Relaxed structures: Fm-3m TbAs(100) on P63/mmc Ru(10-10)

2 cells of TbAs(100) on 3 of Ru(10-10), with [011] along [0001]; the film is strained by +3.6% and −1.7% in the plane and +0.0% along its normal. The learned potential PET-MAD placed the film on the substrate, for up to three pairs of terminations. DFT then relaxed up to 6 Å on each side of the interface, with the rest of the substrate held and the rest of the film rigid, and the same atoms of each slab alone.

The interface (8 As, 30 Ru and 8 Tb atoms), relaxed in r2SCAN+rVV10:
46
Lattice="0 4.2669 0 -8.0975 0 0 0 0 34.56" pbc="T T F"
Ru -8.097 3.196 6.843
Ru -5.397 3.196 6.843
Ru -2.698 3.196 6.843
Ru -6.746 1.063 7.505
Ru -4.047 1.063 7.505
Ru -1.348 1.063 7.505
Ru -6.749 3.199 9.028
Ru -4.05 3.199 9.028
Ru -1.35 3.199 9.028
Ru -5.399 1.065 9.798
Ru -2.699 1.065 9.798
Ru 0 1.065 9.798
Ru -5.399 3.2 11.383
Ru -2.7 3.2 11.383
Ru -0.001 3.2 11.383
Ru -6.747 1.066 12.145
Ru -4.051 1.066 12.145
Ru -1.35 1.066 12.135
Ru -6.751 3.199 13.724
Ru -4.047 3.2 13.723
Ru -1.35 3.2 13.704
Ru -5.399 1.066 14.522
Ru -2.699 1.066 14.486
Ru -0.001 1.066 14.486
Ru -5.398 3.2 16.037
Ru -2.694 3.2 15.972
Ru -0.005 3.2 15.973
Ru -6.725 1.066 16.753
Ru -4.071 1.067 16.752
Ru -1.35 1.065 16.811
As -5.394 1.068 18.909
Tb -7.453 3.201 18.963
Tb -3.332 3.201 18.961
As -1.344 1.068 19.196
Tb -5.391 1.068 21.892
As -7.4 3.202 21.901
As -3.382 3.202 21.9
Tb -1.343 1.068 21.959
As -5.392 1.068 24.788
As -1.344 1.068 24.788
Tb -7.414 3.202 24.819
Tb -3.365 3.202 24.819
Tb -5.392 1.07 27.6
Tb -1.344 1.07 27.6
As -7.415 3.202 27.741
As -3.366 3.202 27.741

The strained slab of Fm-3m TbAs(100) alone (8 As and 8 Tb atoms), relaxed in r2SCAN+rVV10:
16
Lattice="0 4.2669 0 -8.0975 0 0 0 0 22.4" pbc="T T F"
As -5.381 1.069 6.815
As -1.333 1.069 6.815
Tb -7.407 3.203 6.961
Tb -3.359 3.203 6.961
Tb -5.381 1.068 9.735
Tb -1.333 1.068 9.735
As -7.407 3.202 9.777
As -3.358 3.202 9.777
As -5.381 1.065 12.632
As -1.333 1.065 12.632
Tb -7.403 3.199 12.663
Tb -3.354 3.199 12.663
Tb -5.381 1.067 15.444
Tb -1.333 1.067 15.444
As -7.404 3.199 15.585
As -3.355 3.199 15.585
